Relaxed crystal structures

W3Mo5 (Pmm2), relaxed in r2SCAN:
{"group": "Pmm2", "cell": {"a": 3.158, "b": 4.467, "c": 8.929}, "sites": [["W", "1a", 0, 0, 0], ["W", "1b", 0, 0.5, 0.2506], ["W", "1c", 0.5, 0, 0.2508], ["Mo", "1a", 0, 0, 0.5008], ["Mo", "1b", 0, 0.5, 0.7502], ["Mo", "1c", 0.5, 0, 0.7504], ["Mo", "1d", 0.5, 0.5, 0.0002], ["Mo", "1d", 0.5, 0.5, 0.5009]]}

Mn2WSi (Fm-3m), relaxed in r2SCAN:
{"group": "Fm-3m", "cell": {"a": 5.749}, "sites": [["Si", "4a", 0, 0, 0], ["W", "4b", 0.5, 0.5, 0.5], ["Mn", "8c", 0.25, 0.25, 0.25]]}

W3Tc7CoSi5 (R3m), relaxed in r2SCAN:
{"group": "R3m", "cell": {"a": 8.446, "c": 10.475}, "sites": [["Si", "3a", 0, 0, 0], ["W", "9b", 0.4986, 0.5014, 0.0041], ["Co", "3a", 0, 0, 0.2477], ["Tc", "9b", 0.5042, 0.4958, 0.2559], ["Si", "3a", 0, 0, 0.5012], ["Si", "9b", 0.5021, 0.4979, 0.5057], ["Tc", "3a", 0, 0, 0.7519], ["Tc", "9b", 0.4978, 0.5022, 0.7555]]}

WNiBe (Ama2), relaxed in r2SCAN:
{"group": "Ama2", "cell": {"a": 7.365, "b": 7.955, "c": 4.556}, "sites": [["W", "8c", 0.0629, 0.3349, 0], ["Be", "4a", 0, 0, -0.0065], ["Ni", "4b", 0.25, 0.8324, 0.0019], ["Ni", "4b", 0.25, 0.0831, 0.2513], ["Be", "4b", 0.25, 0.0848, 0.748]]}

W3CrTc8Si4 (Pm-3m), relaxed in r2SCAN:
{"group": "Pm-3m", "cell": {"a": 6.044}, "sites": [["Cr", "1a", 0, 0, 0], ["W", "3c", 0, 0.5, 0.5], ["Si", "1b", 0.5, 0.5, 0.5], ["Si", "3d", 0.5, 0, 0], ["Tc", "8g", 0.249, 0.249, 0.249]]}

WTc2Si (P4/mmm), relaxed in r2SCAN:
{"group": "P4/mmm", "cell": {"a": 3.056, "c": 5.976}, "sites": [["Si", "1a", 0, 0, 0], ["W", "1b", 0, 0, 0.5], ["Tc", "2h", 0.5, 0.5, 0.2389]]}

WTc2Si (Cm), relaxed in r2SCAN:
{"group": "Cm", "cell": {"a": 8.784, "b": 4.962, "c": 7.883, "beta": 90.83}, "sites": [["Tc", "2a", 0.3333, 0, 0.063], ["W", "2a", 0.3359, 0, 0.4475], ["W", "2a", 0.6633, 0, 0.569], ["W", "2a", 0.653, 0, 0.9361], ["Si", "2a", 0.0429, 0, 0.0043], ["Si", "2a", -0.0284, 0, 0.5021], ["Si", "2a", 0.8249, 0, 0.2291], ["Tc", "4b", 0.0811, 0.2521, 0.264], ["Tc", "2a", 0.1704, 0, 0.7349], ["Tc", "4b", 0.9115, 0.247, 0.7683]]}
